Relaxed structures from a DFT study of one Ti atom on free-standing monolayer h-BN with a single B vacancy

They can include metastable forms and reference structures, such as a clean host or a free molecule. Learned potentials proposed many of the starting structures, and made any amorphous part.

A slab (B35N36Ti, net moment 3 μB), relaxed in r2SCAN+rVV10:
72
Lattice="14.9964 0 0 -7.4982 12.9873 0 0 0 14" pbc="T T F"
B -1.253 6.495 6.131
B 1.249 6.495 6.13
N -1.252 7.937 6.085
N 1.248 7.937 6.083
B -2.501 8.657 6.13
B -0.002 8.658 6.077
B 2.497 8.657 6.126
N -0.002 10.102 6.082
B -1.25 10.824 6.129
B 1.247 10.824 6.125
B 7.496 0.003 6.164
N 7.496 1.445 6.199
B 6.245 2.166 6.239
B 8.747 2.166 6.236
N 6.247 3.608 6.232
N 8.746 3.608 6.23
B 4.997 4.328 6.239
B 7.496 4.329 6.222
B 9.995 4.328 6.237
N -2.504 5.776 6.162
N -0.002 5.775 6.166
N 2.5 5.775 6.162
N 4.998 5.771 6.199
N 7.496 5.772 6.23
N 9.994 5.772 6.199
B 3.749 6.493 6.165
B 6.248 6.494 6.236
B 8.745 6.494 6.236
B 11.244 6.493 6.166
N -3.75 7.933 6.161
N 3.746 7.933 6.157
N -2.499 10.1 6.165
N 2.495 10.1 6.158
N -1.248 12.267 6.161
N 1.244 12.267 6.157
B 5.01 0.001 6.278
B 9.983 0.002 6.271
N 4.996 1.445 6.31
N 9.996 1.445 6.304
N 3.748 3.607 6.31
N 11.245 3.607 6.307
B -0.002 4.341 6.321
B 2.505 4.34 6.279
B 12.488 4.34 6.277
N 6.248 7.937 6.303
N 8.745 7.937 6.305
B 4.992 8.647 6.271
B 10.001 8.647 6.275
B -3.74 10.817 6.318
B 3.737 10.817 6.311
B 3.745 2.164 6.418
B 11.248 2.164 6.412
N -1.263 3.633 6.392
N 1.259 3.633 6.395
B 7.496 8.661 6.411
N -4.984 10.079 6.39
N 4.981 10.079 6.383
N -3.724 12.263 6.393
N 3.72 12.263 6.384
N 12.49 1.446 6.646
N 7.496 10.095 6.644
N 2.503 1.446 6.653
B -1.265 2.224 6.698
B 1.261 2.224 6.701
B -6.206 10.781 6.696
B 6.202 10.781 6.692
B -4.942 12.969 6.7
B 4.938 12.97 6.693
N -0.002 1.639 7.045
N -6.08 12.167 7.044
N 6.076 12.167 7.037
Ti 7.493 12.985 7.923
